Relaxed structures: TiAl(101) on HfC(001) (rock salt structure)

The metal film is strained to fit the substrate, and the learned potential PET-MAD placed it. DFT then relaxed the substrate's upper half and the film's two nearest planes, with the rest of the film rigid.

The substrate's slab alone (36 C and 36 Hf atoms), relaxed in r2SCAN+rVV10:
72
Lattice="-9.8222 0 0 -3.2741 -9.8222 0 0 0 27.2526" pbc="T T F"
C -11.459 -8.186 5.5
C -8.185 -8.186 5.5
C -4.911 -8.186 5.5
C -8.185 -4.912 5.5
C -4.911 -4.912 5.5
C -1.637 -4.912 5.5
C -8.185 -1.638 5.5
C -4.911 -1.638 5.5
C -1.637 -1.638 5.5
Hf -9.822 -6.548 5.581
Hf -6.548 -6.548 5.581
Hf -3.274 -6.548 5.581
Hf -9.822 -3.274 5.581
Hf -6.548 -3.274 5.581
Hf -3.274 -3.274 5.581
Hf -6.548 0 5.581
Hf -3.274 0 5.581
Hf 0 0 5.581
Hf -11.459 -8.185 7.819
Hf -8.185 -8.185 7.819
Hf -4.911 -8.185 7.819
C -9.822 -6.548 7.819
C -6.548 -6.548 7.819
C -3.274 -6.548 7.819
Hf -8.185 -4.911 7.819
Hf -4.911 -4.911 7.819
Hf -1.637 -4.911 7.819
C -9.822 -3.274 7.819
C -6.548 -3.274 7.819
C -3.274 -3.274 7.819
Hf -8.185 -1.637 7.819
Hf -4.911 -1.637 7.819
Hf -1.637 -1.637 7.819
C -6.548 0 7.819
C -3.274 0 7.819
C 0 0 7.819
C -11.459 -8.185 10.132
C -8.185 -8.185 10.132
C -4.911 -8.185 10.132
Hf -9.822 -6.548 10.105
Hf -6.548 -6.548 10.105
Hf -3.274 -6.548 10.105
C -8.185 -4.911 10.132
C -4.911 -4.911 10.132
C -1.637 -4.911 10.132
Hf -9.822 -3.274 10.105
Hf -6.548 -3.274 10.105
Hf -3.274 -3.274 10.105
C -8.185 -1.637 10.132
C -4.911 -1.637 10.132
C -1.637 -1.637 10.132
Hf -6.548 0 10.105
Hf -3.274 0 10.105
Hf 0 0 10.105
Hf -11.459 -8.185 12.356
Hf -8.185 -8.185 12.356
Hf -4.911 -8.185 12.356
C -9.822 -6.548 12.433
C -6.548 -6.548 12.433
C -3.274 -6.548 12.433
Hf -8.185 -4.911 12.356
Hf -4.911 -4.911 12.356
Hf -1.637 -4.911 12.356
C -9.822 -3.274 12.433
C -6.548 -3.274 12.433
C -3.274 -3.274 12.433
Hf -8.185 -1.637 12.356
Hf -4.911 -1.637 12.356
Hf -1.637 -1.637 12.356
C -6.548 0 12.433
C -3.274 0 12.433
C 0 0 12.433

The strained film alone (28 Al and 28 Ti atoms), relaxed in r2SCAN+rVV10:
56
Lattice="-9.8222 0 0 -3.2741 -9.8222 0 0 0 27.2526" pbc="T T F"
Al -6.436 -9.625 14.652
Al -8.775 -8.222 14.652
Al -11.114 -6.819 14.652
Al -3.63 -5.415 14.652
Al -5.969 -4.012 14.652
Al -8.307 -2.609 14.652
Al -0.824 -1.206 14.652
Ti -11.316 -9.62 14.775
Ti -3.833 -8.217 14.775
Ti -6.171 -6.814 14.775
Ti -8.51 -5.411 14.775
Ti -10.849 -4.007 14.775
Ti -3.365 -2.604 14.775
Ti -5.704 -1.201 14.775
Al -9.683 -9.492 17.022
Ti -4.778 -9.488 17.05
Al -12.022 -8.089 17.022
Ti -7.117 -8.084 17.05
Ti -9.456 -6.681 17.05
Al -4.538 -6.686 17.022
Al -6.877 -5.282 17.022
Ti -1.972 -5.278 17.05
Al -9.215 -3.879 17.022
Ti -4.311 -3.875 17.05
Ti -6.649 -2.472 17.05
Al -1.732 -2.476 17.022
Ti -8.988 -1.069 17.05
Al -4.07 -1.073 17.022
Ti -8.065 -9.405 19.346
Al -3.153 -9.405 19.346
Ti -10.403 -8.002 19.346
Al -5.492 -8.002 19.346
Al -7.831 -6.599 19.346
Ti -2.92 -6.599 19.346
Al -10.169 -5.196 19.346
Ti -5.258 -5.196 19.346
Ti -7.597 -3.793 19.346
Al -2.686 -3.792 19.346
Ti -9.935 -2.389 19.346
Al -5.024 -2.389 19.346
Al -7.363 -0.986 19.346
Ti -2.452 -0.986 19.346
Ti -11.311 -9.364 21.654
Al -6.4 -9.364 21.654
Al -8.739 -7.961 21.654
Ti -3.828 -7.961 21.654
Al -11.078 -6.558 21.654
Ti -6.166 -6.558 21.654
Ti -8.505 -5.155 21.654
Al -3.594 -5.155 21.654
Ti -10.844 -3.752 21.654
Al -5.933 -3.752 21.654
Al -8.271 -2.348 21.654
Ti -3.36 -2.348 21.654
Ti -5.699 -0.945 21.654
Al -0.788 -0.945 21.654
